Relaxed structures from a DFT study of Pt on Si's site in Si3N4 (P63/m)

They can include metastable forms and reference structures, such as a clean host or a free molecule. Learned potentials proposed many of the starting structures, and made any amorphous part.

A periodic cell (N96PtSi71), relaxed in HSE06:
168
Lattice="0 -13.173 0 11.4082 -6.5865 0 -3.8027 6.5865 11.6245" pbc="T T T"
N 8.621 -15.417 0.741
Si 5.423 -14.685 0.722
Si 10.003 -14.386 0.737
Si 2.493 -14.225 0.743
N 5.236 -12.962 0.727
N 8.926 -11.264 0.732
N 1.386 -11.198 0.732
Si -0.215 -10.528 0.725
Si 7.375 -10.494 0.731
N -0.004 -8.808 0.726
N 7.616 -8.788 0.731
N 4.827 -8.741 0.728
Si 1.596 -8.164 0.74
Si 9.239 -8.159 0.71
Si 6.245 -7.742 0.729
N 9.028 -6.419 0.72
N 5.111 -4.636 0.708
Si 3.552 -3.856 0.741
N 3.825 -2.167 0.714
N 1.482 -6.43 0.752
N 1.039 -1.889 0.84
N 0.02 -4.359 2.131
N 10.382 -17.605 2.179
Si 7.809 -15.883 2.187
N 6.235 -15.154 2.179
N 10.016 -13.384 2.161
N 2.502 -13.319 2.223
Si 5.184 -12.016 2.184
Si 2.231 -11.618 2.196
Si 9.828 -11.648 2.162
N 3.821 -10.956 2.178
N 6.574 -10.983 2.186
Si 4.032 -9.25 2.182
N 2.43 -8.587 2.193
N 10.018 -8.588 2.196
N 6.192 -6.795 2.18
Si 8.978 -5.461 2.169
Si 1.384 -5.426 2.181
Si 5.983 -5.078 2.172
N 2.768 -4.381 2.184
N 7.584 -4.422 2.172
Si 0.229 -2.607 2.179
N 8.627 -15.358 3.624
Si 5.4 -14.691 3.63
Si 10.027 -14.328 3.621
N 5.229 -12.966 3.634
N 1.374 -11.192 3.643
N 8.988 -11.203 3.616
Si -0.217 -10.502 3.628
Si 7.397 -10.5 3.631
N -0.002 -8.785 3.626
N 7.601 -8.784 3.641
N 4.823 -8.749 3.638
Si 1.591 -8.112 3.634
Si 9.191 -8.115 3.634
Si 6.229 -7.738 3.637
N 1.414 -6.379 3.628
N 9.008 -6.389 3.635
N 5.166 -4.621 3.631
Si 3.589 -3.898 3.639
N 3.809 -2.189 3.632
Si 2.44 -1.132 3.641
N 1.024 -2.139 3.65
Si 5.186 -12.021 5.087
Si 2.212 -11.647 5.095
N 3.806 -10.975 5.088
N 6.591 -11.002 5.084
Si 4.016 -9.26 5.083
N 2.43 -8.556 5.085
N -1.398 -6.783 5.063
N 6.198 -6.789 5.09
Si 1.385 -5.427 5.083
Si 8.983 -5.434 5.082
Si -1.586 -5.058 5.071
Si 6.013 -5.063 5.086
N 0.007 -4.382 5.073
N 2.787 -4.407 5.085
N 7.606 -4.387 5.091
Si 0.214 -2.661 5.087
Si 7.82 -2.668 5.083
N -1.378 -1.971 5.087
N 6.23 -1.976 5.08
N 2.407 -0.193 5.1
N -1.024 2.176 5.082
N 8.63 -15.315 6.517
N 5.211 -12.977 6.535
N 1.362 -11.204 6.546
N 8.984 -11.192 6.524
Si -0.217 -10.486 6.529
Si 7.392 -10.503 6.537
N 0.005 -8.776 6.53
N 4.824 -8.771 6.538
N 7.602 -8.785 6.543
Si 1.597 -8.103 6.536
Si 9.195 -8.113 6.536
Si -1.364 -7.719 6.524
Si 6.225 -7.743 6.54
N 1.426 -6.378 6.532
N 9.015 -6.38 6.541
N 5.183 -4.619 6.544
Si 3.594 -3.911 6.54
N 1.02 -2.159 6.538
N 3.799 -2.196 6.533
Si 5.391 -1.529 6.533
Si 2.427 -1.149 6.542
N -1.301 -6.733 7.942
Si 5.176 -12.048 7.999
N 3.781 -11.009 7.999
N 6.58 -11.018 7.987
Si 4.006 -9.297 7.977
N 2.433 -8.566 7.985
N 6.212 -6.798 8
Si 1.381 -5.429 7.984
Si 6.024 -5.063 8
Si -1.571 -5.032 7.972
N 0.019 -4.369 7.99
N 2.771 -4.396 7.982
N 7.624 -4.36 8.035
Si 0.229 -2.662 7.99
Si 7.835 -2.609 7.99
N -1.374 -2 7.979
N 6.216 -2.003 7.973
N 2.39 -0.207 7.999
Si -2.42 1.16 7.987
Si 2.18 1.51 8.003
N -1.036 2.205 7.985
N -2.763 4.696 9.328
Si 7.39 -10.528 9.442
N 4.818 -8.83 9.423
N 7.602 -8.808 9.441
Si 1.621 -8.099 9.443
Si 6.2 -7.799 9.425
Si -1.31 -7.638 9.423
N 1.433 -6.375 9.44
N 5.123 -4.678 9.431
N -2.417 -4.611 9.435
Si 3.572 -3.907 9.437
N 1.024 -2.155 9.445
N 3.813 -2.201 9.441
Si -2.207 -1.577 9.43
Si 2.442 -1.156 9.447
N -2.321 0.156 9.416
N 5.226 0.167 9.449
Si -0.251 2.731 9.428
N 0.022 -8.753 9.451
Si 5.436 -1.573 9.458
N 1.307 1.951 9.466
N 3.787 -11.01 10.897
N 6.582 -11.024 10.896
Si 4.021 -9.297 10.894
N 2.453 -8.558 10.895
N 6.05 -6.921 10.893
N -1.292 -6.726 10.895
Si 1.381 -5.428 10.896
Si 5.836 -5.223 10.894
Si -1.569 -5.029 10.896
N 7.476 -4.776 10.894
N 0.021 -4.365 10.897
N 2.776 -4.401 10.896
Si 0.23 -2.66 10.898
N 6.222 -2.129 10.897
N -1.378 -2 10.898
N 2.401 -0.209 10.9
Si -2.428 0.996 10.896
Si 5.179 1.117 10.896
Si 2.188 1.509 10.899
N -1.245 2.335 10.897
Pt -3.331 3.575 10.897

A periodic cell (N96PtSi71, charge -2), relaxed in HSE06:
168
Lattice="0 -13.173 0 11.4082 -6.5865 0 -3.8027 6.5865 11.6245" pbc="T T T"
N 8.631 -15.416 0.733
Si 5.437 -14.685 0.716
Si 10.01 -14.373 0.726
N 5.257 -12.959 0.726
N 8.91 -11.261 0.75
N 1.382 -11.205 0.732
Si -0.212 -10.526 0.723
Si 7.376 -10.492 0.736
N -0.002 -8.809 0.729
N 7.597 -8.783 0.749
N 4.813 -8.738 0.732
Si 1.598 -8.151 0.746
Si 9.23 -8.156 0.697
Si 6.234 -7.74 0.73
N 9.015 -6.409 0.723
N 5.139 -4.622 0.717
Si 3.543 -3.862 0.729
N 3.87 -2.177 0.707
N 1.508 -6.44 0.766
Si 2.463 -1.15 0.76
N 1.23 -2.202 0.963
N 10.385 -17.607 2.178
Si 7.817 -15.881 2.183
N 6.251 -15.145 2.176
N 10.002 -13.398 2.163
N 2.487 -13.331 2.216
Si 5.184 -12.018 2.18
Si 9.83 -11.658 2.164
Si 2.231 -11.641 2.189
N 3.818 -10.962 2.176
N 6.563 -10.974 2.194
Si 4.026 -9.256 2.186
N 2.424 -8.604 2.202
N 10.043 -8.587 2.178
N 6.188 -6.791 2.184
Si 8.978 -5.46 2.17
Si 1.389 -5.445 2.188
Si 5.988 -5.069 2.173
N 0.011 -4.41 2.244
N 2.803 -4.44 2.192
N 7.591 -4.418 2.177
Si 0.261 -2.679 2.186
N 8.629 -15.367 3.622
Si 5.39 -14.699 3.616
Si 10.024 -14.335 3.62
N 5.229 -12.97 3.628
N 1.374 -11.197 3.636
N 8.977 -11.216 3.625
Si -0.216 -10.508 3.628
Si 7.399 -10.5 3.631
N -0.004 -8.793 3.629
N 7.609 -8.784 3.641
N 4.824 -8.749 3.639
Si 1.589 -8.122 3.641
Si 9.212 -8.124 3.619
Si 6.235 -7.739 3.637
N 1.422 -6.398 3.645
N 9.014 -6.394 3.635
N 5.178 -4.614 3.639
Si 3.589 -3.911 3.632
N 3.799 -2.196 3.619
Si 2.408 -1.154 3.626
N 1.005 -2.16 3.698
Si 5.184 -12.021 5.076
Si 2.21 -11.654 5.086
N 3.804 -10.976 5.075
N 6.586 -10.998 5.085
Si 4.015 -9.262 5.083
N 2.427 -8.569 5.092
N -1.402 -6.793 5.06
N 6.2 -6.789 5.09
Si 1.387 -5.435 5.087
Si 8.982 -5.439 5.086
Si -1.587 -5.07 5.074
Si 6.016 -5.06 5.093
N 0.004 -4.395 5.117
N 2.788 -4.415 5.085
N 7.608 -4.391 5.081
Si 0.204 -2.672 5.112
Si 7.818 -2.668 5.085
N -1.39 -1.983 5.095
N 6.22 -1.982 5.064
N 2.4 -0.198 5.09
N -1.019 2.165 5.083
N 8.613 -15.32 6.509
N 5.202 -12.972 6.52
N 1.367 -11.201 6.537
N 8.982 -11.196 6.528
Si -0.219 -10.492 6.534
Si 7.394 -10.503 6.537
N 0.001 -8.783 6.524
N 4.821 -8.765 6.534
N 7.596 -8.784 6.544
Si 1.59 -8.105 6.54
Si 9.187 -8.109 6.54
Si -1.378 -7.727 6.533
Si 6.222 -7.737 6.544
N 1.447 -6.381 6.535
N 9.018 -6.382 6.544
N 5.178 -4.624 6.548
Si 3.591 -3.916 6.54
N 3.78 -2.198 6.509
Si 5.373 -1.53 6.512
Si 2.414 -1.148 6.536
N 1.003 -2.147 6.558
N -1.176 -6.696 7.907
N 6.157 -2.007 7.948
Si 5.175 -12.036 7.982
N 3.79 -10.992 7.972
N 6.585 -11.016 7.984
Si 4.007 -9.284 7.976
N 2.433 -8.561 7.987
N 6.202 -6.796 8
Si 1.375 -5.429 7.987
Si 6.029 -5.052 8.015
Si -1.551 -5.029 7.968
N 2.779 -4.411 7.986
N 7.622 -4.371 7.98
N 0.028 -4.344 8.005
Si 0.213 -2.642 8.006
Si 7.795 -2.586 8.034
N -1.39 -1.986 7.991
N 2.38 -0.199 7.992
Si -2.427 1.163 8.003
Si 2.194 1.52 7.993
N -1.022 2.188 7.99
N -2.805 4.963 9.152
Si 7.402 -10.531 9.44
N 0.018 -8.763 9.442
N 4.826 -8.824 9.419
N 7.6 -8.809 9.443
Si 1.611 -8.104 9.446
Si 6.206 -7.781 9.435
Si -1.293 -7.608 9.406
N 1.432 -6.375 9.446
N -2.411 -4.631 9.434
Si 3.586 -3.913 9.442
N 3.761 -2.201 9.406
Si 5.374 -1.554 9.427
Si -2.22 -1.541 9.447
Si 2.415 -1.148 9.445
N -2.361 0.18 9.442
N 5.188 0.191 9.423
Si -0.23 2.702 9.444
N 5.145 -4.663 9.454
N 0.994 -2.131 9.459
N 1.354 1.971 9.451
Pt -3.454 3.74 10.565
N 3.797 -11.003 10.893
N 6.589 -11.031 10.891
Si 4.029 -9.293 10.889
N 2.47 -8.546 10.886
N 6.07 -6.898 10.892
N -1.295 -6.753 10.926
Si 1.384 -5.426 10.899
Si 5.938 -5.163 10.93
Si -1.571 -5.063 10.905
N 0.015 -4.372 10.902
N 2.769 -4.389 10.898
Si 0.211 -2.663 10.905
N -1.391 -2.006 10.902
N 6.116 -2.046 10.854
N 2.393 -0.204 10.902
Si -2.453 1.079 10.936
Si 5.18 1.115 10.889
Si 2.195 1.519 10.903
N -1.105 2.226 10.88
N 7.507 -4.707 11.126

A periodic cell (N96PtSi71, charge -2), relaxed in HSE06:
168
Lattice="0 -13.173 0 11.4082 -6.5865 0 -3.8027 6.5865 11.6245" pbc="T T T"
N 8.621 -15.349 0.736
Si 5.391 -14.705 0.722
Si 10.028 -14.333 0.727
N 5.211 -12.977 0.721
N 1.399 -11.195 0.697
N 8.978 -11.198 0.722
Si -0.197 -10.512 0.697
Si 7.393 -10.499 0.73
N -0.001 -8.787 0.696
N 4.819 -8.762 0.721
N 7.597 -8.782 0.736
Si 1.586 -8.105 0.727
Si 9.19 -8.103 0.726
Si 6.218 -7.737 0.729
N 1.397 -6.383 0.735
N 9.012 -6.384 0.724
Si 3.592 -3.921 0.742
N 1.01 -2.166 0.724
N 3.801 -2.202 0.736
Si 2.425 -1.159 0.718
N 5.186 -4.61 0.75
N 10.437 -17.617 2.118
N 3.813 -10.978 2.149
Si 7.812 -15.85 2.188
N 6.218 -15.159 2.178
N 2.399 -13.379 2.165
N 9.983 -13.373 2.172
Si 5.18 -12.027 2.172
Si 2.218 -11.653 2.156
Si 9.816 -11.652 2.171
N 6.591 -11.02 2.175
Si 4.009 -9.261 2.175
N 10.025 -8.572 2.174
N 2.43 -8.548 2.178
N 6.178 -6.794 2.181
Si 1.375 -5.432 2.181
Si 9.014 -5.427 2.193
Si 6.017 -5.066 2.197
N -0.004 -4.388 2.178
N 2.762 -4.396 2.189
N 7.612 -4.393 2.206
Si 0.208 -2.673 2.176
N 8.583 -15.314 3.636
Si 5.388 -14.699 3.633
Si 10.012 -14.327 3.63
N 5.219 -12.976 3.623
N 1.41 -11.197 3.597
N 8.986 -11.197 3.623
Si -0.201 -10.497 3.649
Si 7.39 -10.528 3.63
N -0.013 -8.756 3.569
N 4.827 -8.765 3.618
N 7.58 -8.822 3.636
Si 1.58 -8.103 3.637
Si 9.164 -8.146 3.619
Si 6.224 -7.749 3.628
N 8.864 -6.464 3.584
N 1.408 -6.37 3.639
N 5.123 -4.635 3.629
Si 3.561 -3.891 3.634
N 1.008 -2.159 3.63
N 3.788 -2.18 3.634
Si 2.411 -1.13 3.635
N -1.44 2.157 4.671
N 3.861 -10.971 5.026
Si 8.77 -5.501 5.039
Si 5.199 -12.028 5.079
Si 2.243 -11.592 5.092
N 6.615 -11.037 5.086
Si 4.025 -9.261 5.077
N 2.462 -8.521 5.073
N -1.432 -6.783 5.078
N 6.165 -6.804 5.087
Si 1.377 -5.421 5.09
Si -1.59 -5.068 5.078
Si 5.906 -5.081 5.101
N -0.004 -4.38 5.082
N 2.752 -4.367 5.087
N 7.457 -4.394 5.116
Si 0.2 -2.661 5.085
Si 7.8 -2.696 5.091
N -1.39 -1.968 5.08
N 6.209 -1.971 5.088
N 2.381 -0.175 5.082
Pt -0.229 -10.564 6.091
N 8.604 -15.329 6.535
N 5.211 -12.969 6.539
N 8.995 -11.193 6.531
Si 7.407 -10.511 6.531
N 4.832 -8.784 6.54
N 7.598 -8.796 6.532
Si 1.634 -8.089 6.548
Si 9.18 -8.094 6.537
Si 6.22 -7.753 6.544
Si -1.368 -7.748 6.538
N 8.921 -6.391 6.533
N 1.462 -6.345 6.544
N 1.008 -2.15 6.537
N 3.783 -2.174 6.546
Si 5.386 -1.522 6.543
Si 2.41 -1.113 6.542
N 1.647 -11.051 6.581
N 0.062 -8.656 6.579
N 5.085 -4.653 6.558
Si 3.543 -3.883 6.553
Si 5.209 -12.028 8
N 6.62 -11.029 7.978
Si 4.034 -9.266 8.007
N 2.482 -8.513 8.01
N -1.423 -6.784 7.993
N 6.165 -6.803 7.994
Si 1.377 -5.422 7.998
Si -1.588 -5.068 7.984
Si 5.972 -5.076 7.991
N -0.004 -4.38 7.987
N 2.75 -4.368 8.016
N 7.542 -4.401 7.984
Si 0.202 -2.661 7.989
Si 7.824 -2.701 7.988
N -1.383 -1.956 7.99
N 6.221 -1.984 7.99
N 2.396 -0.188 8.008
Si -2.45 1.162 8.019
Si 2.252 1.561 8.026
N 3.868 -10.977 8.067
N -1.153 2.141 8.184
Si 7.402 -10.513 9.431
N 7.598 -8.804 9.431
Si 1.587 -8.119 9.439
Si -1.375 -7.756 9.434
N 1.407 -6.381 9.445
N -2.415 -4.61 9.437
N 1.013 -2.165 9.444
Si -2.23 -1.525 9.45
Si 5.397 -1.529 9.444
Si 2.417 -1.141 9.448
N 5.227 0.192 9.45
Si -0.237 2.647 9.434
N -2.808 4.436 9.447
N 0.001 -8.79 9.47
N 4.84 -8.768 9.464
Si 6.233 -7.744 9.451
N 5.15 -4.627 9.454
Si 3.579 -3.899 9.458
N 3.797 -2.188 9.461
N -2.498 0.164 9.475
N 1.396 1.997 9.473
Si 5.188 -12.024 10.9
N 3.811 -10.981 10.927
N 6.597 -11.015 10.872
Si 4.018 -9.265 10.905
N 2.435 -8.554 10.9
N -1.403 -6.796 10.89
N 6.184 -6.792 10.903
Si 1.38 -5.439 10.895
Si -1.579 -5.072 10.881
Si 6.014 -5.067 10.894
N 0.009 -4.391 10.883
N 2.776 -4.408 10.908
N 7.604 -4.389 10.898
Si 0.208 -2.674 10.894
Si 7.813 -2.674 10.893
N -1.375 -1.972 10.898
N 6.22 -1.984 10.902
N 2.39 -0.2 10.907
Si -2.415 1.153 10.891
Si 2.21 1.532 10.913
N -1.005 2.153 10.947

A periodic cell (N96PtSi71, charge -3, net moment 1 μB), relaxed in HSE06:
168
Lattice="0 -13.173 0 11.4082 -6.5865 0 -3.8027 6.5865 11.6245" pbc="T T T"
N 8.617 -15.333 0.71
Si 5.379 -14.709 0.712
Si 10.031 -14.327 0.72
N 5.217 -12.978 0.717
N 1.398 -11.199 0.702
N 8.98 -11.19 0.713
Si 7.394 -10.494 0.728
N -0.001 -8.787 0.705
N 4.821 -8.76 0.721
N 7.602 -8.778 0.74
Si 1.585 -8.105 0.729
Si 9.193 -8.092 0.735
Si 6.223 -7.735 0.735
N 1.399 -6.381 0.731
N 9.014 -6.371 0.747
N 5.184 -4.618 0.749
Si 3.59 -3.922 0.734
N 1.005 -2.16 0.721
N 3.79 -2.204 0.715
Si 2.421 -1.157 0.712
Si -0.196 -10.513 0.752
N 10.015 -13.347 2.146
N 3.823 -10.988 2.138
N 10.448 -17.608 2.192
Si 7.801 -15.812 2.166
N 6.192 -15.179 2.151
N 2.406 -13.383 2.16
Si 5.191 -12.036 2.177
Si 2.22 -11.651 2.164
Si 9.82 -11.637 2.164
N 6.596 -11.01 2.177
Si 4.008 -9.272 2.171
N 10.029 -8.554 2.184
N 2.434 -8.547 2.173
N 6.196 -6.79 2.187
Si 1.371 -5.429 2.178
Si 9.026 -5.398 2.217
Si 6.02 -5.057 2.204
N -0.002 -4.375 2.174
N 2.753 -4.387 2.178
N 7.615 -4.371 2.217
Si 0.211 -2.662 2.178
N 8.526 -15.172 3.56
Si 10.006 -14.297 3.61
N 5.244 -12.989 3.622
N 1.419 -11.178 3.587
N 8.992 -11.18 3.616
Si 7.399 -10.506 3.631
N 4.826 -8.781 3.612
N 7.596 -8.792 3.636
N -0.017 -8.734 3.578
Si 1.575 -8.108 3.634
Si 9.186 -8.11 3.637
Si 6.212 -7.756 3.629
N 1.417 -6.367 3.633
N 8.974 -6.406 3.636
N 5.091 -4.67 3.62
Si 3.554 -3.89 3.628
N 1.018 -2.159 3.628
N 3.808 -2.189 3.623
Si 2.435 -1.142 3.626
Si 5.433 -14.726 3.654
Si -0.24 -10.464 3.792
N 9.623 -3.967 4.724
N 3.861 -10.988 5.019
Si 8.022 -2.852 5.037
Si 5.208 -12.037 5.076
Si 2.229 -11.622 5.078
N 6.618 -11.019 5.085
Si 4.015 -9.28 5.073
N 2.455 -8.537 5.068
N -1.438 -6.766 5.07
N 6.118 -6.836 5.088
Si 1.374 -5.427 5.09
Si 8.795 -5.415 5.063
Si -1.592 -5.063 5.077
Si 5.848 -5.119 5.105
N 7.374 -4.465 5.139
N -0.003 -4.377 5.081
N 2.742 -4.363 5.084
Si 0.213 -2.661 5.086
N -1.379 -1.968 5.089
N 6.27 -2.03 5.074
N 2.409 -0.2 5.069
Pt -0.254 2.389 6.073
N 8.589 -15.31 6.546
N 5.239 -12.984 6.534
N 8.995 -11.185 6.534
Si 7.409 -10.506 6.537
N 4.825 -8.804 6.539
N 7.602 -8.789 6.537
N 0.01 -8.684 6.492
Si 1.572 -8.125 6.525
Si 9.186 -8.081 6.537
Si -1.377 -7.761 6.524
Si 6.207 -7.767 6.542
N 1.461 -6.357 6.541
N 8.949 -6.375 6.528
N 1.021 -2.153 6.54
N 3.807 -2.183 6.539
Si 5.438 -1.553 6.5
Si 2.436 -1.123 6.537
N 1.65 -11.158 6.576
N 5.047 -4.691 6.57
Si 3.533 -3.882 6.553
Si 5.217 -12.041 7.995
N 6.623 -11.028 7.99
Si 4.013 -9.279 7.995
N 2.451 -8.54 7.989
N -1.424 -6.784 7.989
N 6.169 -6.81 7.987
Si 1.372 -5.43 7.989
Si -1.592 -5.073 7.984
Si 5.973 -5.08 7.983
N -0.007 -4.381 7.987
N 2.735 -4.361 8.018
N 7.545 -4.401 7.987
Si 0.206 -2.662 7.988
Si 7.819 -2.691 7.971
N -1.38 -1.953 7.992
N 6.214 -1.995 7.995
N 2.422 -0.216 8.018
Si -2.446 1.167 8.017
Si 2.265 1.525 8.02
N 3.872 -10.991 8.067
N -1.131 2.131 8.163
N 4.825 -8.765 9.448
N 7.594 -8.804 9.438
Si 1.58 -8.124 9.424
Si -1.382 -7.758 9.423
Si 6.225 -7.747 9.443
N 1.41 -6.384 9.44
N -2.417 -4.61 9.441
N 5.148 -4.636 9.448
N 1.012 -2.167 9.448
Si -2.231 -1.525 9.449
Si 5.397 -1.531 9.441
Si -0.227 2.643 9.421
N -2.812 4.433 9.445
Si 7.399 -10.515 9.451
N -0.004 -8.792 9.455
Si 3.578 -3.907 9.455
N 3.801 -2.199 9.472
Si 2.424 -1.156 9.455
N -2.494 0.167 9.472
N 5.236 0.193 9.459
N 1.4 1.98 9.467
Si 5.191 -12.021 10.912
N 3.81 -10.98 10.928
N 6.6 -11.011 10.905
Si 4.011 -9.262 10.892
N 2.424 -8.561 10.886
N -1.405 -6.797 10.884
N 6.187 -6.792 10.891
Si 1.379 -5.441 10.892
Si -1.583 -5.073 10.885
Si 6.015 -5.067 10.888
N 0.007 -4.392 10.882
N 2.775 -4.409 10.908
N 7.604 -4.388 10.898
Si 0.207 -2.675 10.895
Si 7.81 -2.671 10.89
N -1.377 -1.971 10.898
N 6.218 -1.978 10.908
N 2.397 -0.205 10.91
Si -2.415 1.154 10.889
Si 2.211 1.527 10.911
N -1.003 2.151 10.933
